Relaxed surfaces of Y7C4Na (P-6m2)

Miller indices refer to the conventional cell with roughly a = 3.6 Å, c = 24.5 Å. A slab's termination, or an adsorbate's site, needn't be the most stable one. Unless it was free, the lattice is the bulk crystal's, which may come from another functional.

A (0001) slab (4 C, 1 Na and 7 Y atoms, net moment 0.4 μB), relaxed in r2SCAN with the first 7 atoms held:
12
Lattice="3.6432 0 0 -1.8216 3.1551 0 0 0 36.3165" pbc="T T F"
C 1.822 1.052 11.936
Y 0 2.103 13.1
Y 1.822 1.052 16.389
Y 0 2.103 19.679
C 1.822 1.052 20.843
Y 0 0 22.397
C 0 2.103 24.026
Y 1.822 1.052 7.664
C 0 2.103 8.734
Y 0 0 10.4
Y 1.822 1.052 25.132
Na 0 2.103 28.411

A (10-12) slab (16 C, 4 Na and 28 Y atoms, net moment 2.2 μB), relaxed in r2SCAN with the first 24 atoms held:
48
Lattice="3.6432 0 0 0 25.3523 0 0 0 29.8981" pbc="T T F"
C 1.822 3.004 12.014
Y 1.822 20.334 12.124
Na 0 10.844 12.943
C 0 18.945 12.853
Y 1.822 7.155 13.081
Y 0 4.248 13.42
Y 1.822 17.177 13.485
Y 1.822 1.354 13.762
Y 0 23.258 13.961
C 0 15.338 14.098
C 1.822 5.564 14.844
Y 1.822 14.009 14.842
C 0 2.219 15.07
Y 0 19.548 15.18
C 1.822 18.16 15.909
Na 1.822 10.058 15.999
Y 0 6.37 16.137
Y 1.822 3.463 16.475
Y 0 16.392 16.54
Y 0 0.569 16.817
Y 1.822 22.473 17.017
C 1.822 14.553 17.154
C 0 4.779 17.899
Y 0 13.223 17.898
Y 1.822 2.986 7.777
Y 0 24.94 8.114
C 0 3.696 8.973
Y 0 21.06 9.047
C 1.822 19.844 9.816
Y 1.822 5.047 10.513
Y 0 17.956 10.507
Y 0 2.105 10.752
Y 1.822 23.901 10.881
C 1.822 16.317 11.197
Y 0 14.903 11.711
C 0 6.145 11.892
C 1.822 1.603 18.031
Y 1.822 18.684 18.283
C 0 17.216 18.814
Na 0 9.381 19.116
Y 1.822 5.57 19.191
Y 0 2.634 19.391
Y 1.822 15.648 19.498
C 0 13.716 20.211
C 1.822 3.969 20.944
Y 1.822 12.57 20.989
Na 1.822 8.3 22.1
Y 0 4.591 22.166

A (10-13) slab (16 C, 4 Na and 28 Y atoms, net moment 2.8 μB), relaxed in r2SCAN with the first 29 atoms held:
48
Lattice="3.6432 0 0 1.8216 26.3156 0 0 0 30.5102" pbc="T T F"
C 1.822 19.134 11.936
C 1.822 2.264 12.196
C 3.643 5.613 12.359
Y 3.643 17.305 12.358
C 1.822 15.407 12.754
Y 3.643 14 13.338
Y 1.822 23.289 13.538
Y 1.822 0.422 13.74
Y 3.643 3.336 13.736
Y 1.822 6.263 13.737
Na 3.643 9.942 14.028
Y 1.822 19.463 14.317
C 3.643 17.999 14.88
C 3.643 1.129 15.14
C 1.822 4.478 15.303
Y 1.822 16.17 15.302
C 3.643 14.272 15.698
Y 1.822 12.865 16.282
Y 3.643 22.155 16.482
Y 1.822 2.201 16.68
Y 3.643 5.128 16.681
Y 1.822 25.602 16.684
Na 1.822 8.808 16.972
Y 3.643 18.328 17.261
C 1.822 16.864 17.824
C 3.643 26.31 18.084
C 3.643 3.343 18.247
Y 3.643 15.036 18.246
C 1.822 13.138 18.642
Y 1.822 25.667 7.934
Y 1.822 2.788 7.985
Y 1.822 21.733 8.468
C 3.643 20.422 9.084
C 3.643 3.369 9.256
Y 1.822 18.489 9.514
C 3.643 16.732 9.981
Y 1.822 15.297 10.315
Y 3.643 24.33 10.58
Y 3.643 1.56 10.821
Y 1.822 4.559 10.915
Y 3.643 20.633 11.441
Y 3.643 11.856 19.27
Y 3.643 0.94 19.506
Y 1.822 3.922 19.655
Na 3.643 7.696 19.938
C 1.822 2.085 21.181
Y 3.643 2.509 22.489
Na 1.822 5.886 22.799

A (10-11) slab (16 C, 4 Na and 28 Y atoms, net moment 2.4 μB), relaxed in r2SCAN with the first 26 atoms held:
48
Lattice="3.6432 0 0 1.8216 24.7563 0 0 0 30.3935" pbc="T T F"
C 1.822 6.636 12.172
Y 1.822 23.684 12.242
Y 3.643 17.591 12.519
C 3.643 3.345 12.809
Na 1.822 11.239 12.763
Y 3.643 7.596 13.356
C 1.822 15.842 13.355
Y 1.822 20.153 13.909
Y 1.822 4.753 14.051
Y 3.643 14.614 14.257
Y 3.643 1.923 14.747
C 3.643 18.865 14.803
C 3.643 6.234 15.301
Y 3.643 23.282 15.371
Y 1.822 17.189 15.648
C 1.822 2.943 15.939
Na 3.643 10.837 15.893
Y 1.822 7.194 16.485
C 3.643 15.439 16.484
Y 3.643 19.751 17.038
Y 3.643 4.351 17.18
Y 1.822 14.212 17.387
Y 1.822 1.52 17.877
C 1.822 18.463 17.933
C 1.822 5.832 18.431
Y 1.822 22.88 18.5
Y 1.822 20.945 7.755
Y 3.643 2.879 8.592
C 3.643 19.817 8.581
Y 3.643 24.124 9.266
Y 1.822 18.029 9.494
C 1.822 3.748 9.685
C 3.643 16.475 10.366
Y 3.643 20.624 10.829
Y 3.643 5.279 11.012
Y 1.822 15.125 11.038
Y 1.822 2.347 11.622
C 1.822 19.324 11.661
Y 3.643 16.898 18.712
C 3.643 2.703 18.954
Na 1.822 10.567 19.074
Y 3.643 6.777 19.615
C 1.822 15.044 19.611
Y 1.822 3.888 20.177
Y 3.643 13.993 20.521
C 3.643 5.406 21.553
Na 3.643 9.835 22.156
Y 1.822 6.175 22.688

A (10-10) slab (16 C, 4 Na and 28 Y atoms, net moment 2.3 μB), relaxed in r2SCAN with the first 24 atoms held:
48
Lattice="3.6432 0 0 0 24.5544 0 0 0 28.972" pbc="T T F"
Y 1.822 0 11.857
C 1.822 4.453 11.857
Y 1.822 8.739 11.857
Y 1.822 15.815 11.857
C 1.822 20.101 11.857
Y 0 6.008 12.908
Y 0 18.546 12.908
Y 1.822 3.29 13.96
C 1.822 7.637 13.96
Na 1.822 12.277 13.96
C 1.822 16.918 13.96
Y 1.822 21.265 13.96
Y 0 0 15.012
C 0 4.453 15.012
Y 0 8.739 15.012
Y 0 15.815 15.012
C 0 20.101 15.012
Y 1.822 6.008 16.064
Y 1.822 18.546 16.064
Y 0 3.29 17.115
C 0 7.637 17.115
Na 0 12.277 17.115
C 0 16.918 17.115
Y 0 21.265 17.115
Y 1.822 3.403 7.757
Y 1.822 21.151 7.757
C 0 4.404 8.727
C 0 20.151 8.727
Y 0 0 8.849
Y 1.822 6.071 9.884
Y 1.822 18.484 9.884
Y 0 3.282 10.831
Na 0 12.277 10.843
Y 0 21.273 10.831
C 0 7.471 10.96
C 0 17.083 10.96
Y 1.822 0 17.967
C 1.822 4.599 18.035
C 1.822 19.956 18.035
Y 1.822 8.73 18.166
Y 1.822 15.825 18.166
Y 0 5.936 19.095
Y 0 18.618 19.095
C 1.822 7.625 20.269
C 1.822 16.929 20.269
Na 1.822 12.277 20.423
Y 0 8.536 21.29
Y 0 16.018 21.29

A (11-24) slab (24 C, 6 Na and 42 Y atoms, net moment 6.6 μB), relaxed in r2SCAN with the first 28 atoms held:
72
Lattice="6.3101 0 0 0 25.6127 0 0 0 25.7073" pbc="T T F"
Y 4.207 6.305 11.072
Y 2.103 19.35 11.143
Y 5.258 0.563 11.268
Y 1.052 13.607 11.339
C 1.052 1.678 11.599
C 5.258 14.664 11.652
Y 3.155 3.169 12.041
Na 2.103 9.697 12.078
Y 3.155 16.225 12.116
Y 4.207 22.503 12.078
C 5.258 4.73 12.505
C 1.052 17.716 12.558
Y 1.052 5.787 12.818
Y 5.258 18.831 12.889
Y 2.103 0.045 13.014
Y 4.207 13.089 13.085
C 4.207 1.16 13.345
C 2.103 14.146 13.399
Y 0 2.651 13.788
Na 5.258 9.179 13.825
Y 1.052 21.985 13.825
Y 0 15.707 13.862
C 2.103 4.212 14.251
C 4.207 17.198 14.304
Y 4.207 5.269 14.565
Y 2.103 18.313 14.635
Y 1.052 12.571 14.831
Y 5.258 25.139 14.761
Y 5.602 1.591 7.83
Y 1.823 20.65 7.794
Y 0.778 14.738 7.879
C 1.209 2.606 8.376
C 5.159 15.674 8.475
Na 1.768 10.921 8.602
Y 3.188 4.105 8.707
Y 4.474 23.317 8.741
Y 3.227 17.179 8.769
C 1.18 18.969 9.032
C 5.172 5.573 9.219
Y 0.8 6.682 9.222
Y 2.196 0.962 9.529
Y 5.321 19.908 9.477
Y 4.141 14.042 9.598
C 4.317 2.184 9.677
C 2.016 15.284 9.773
Y 0.039 3.666 10.27
Na 5.186 10.209 10.303
Y 6.283 16.721 10.366
Y 1.096 22.967 10.466
C 2.041 5.25 10.612
C 4.227 18.21 10.727
C 5.099 13.636 15.051
C 1.105 0.603 15.231
Y 3.133 15.227 15.451
Y 4.277 21.507 15.472
Y 3.126 2.152 15.559
Na 2.051 8.763 15.639
C 5.153 3.648 16.126
C 1.027 16.728 16.051
C 5.553 14.11 16.208
Y 0.954 4.858 16.303
Y 5.319 17.864 16.292
Y 2.329 24.672 16.527
C 4.277 0.273 16.64
C 2.145 13.436 16.709
Y 3.989 12.289 16.853
Y 1.146 20.846 16.996
Y 6.295 1.699 17.116
Na 4.924 8.026 17.372
C 1.944 3.259 17.458
Y 0.73 15.006 17.603
Y 3.904 4.114 18.04
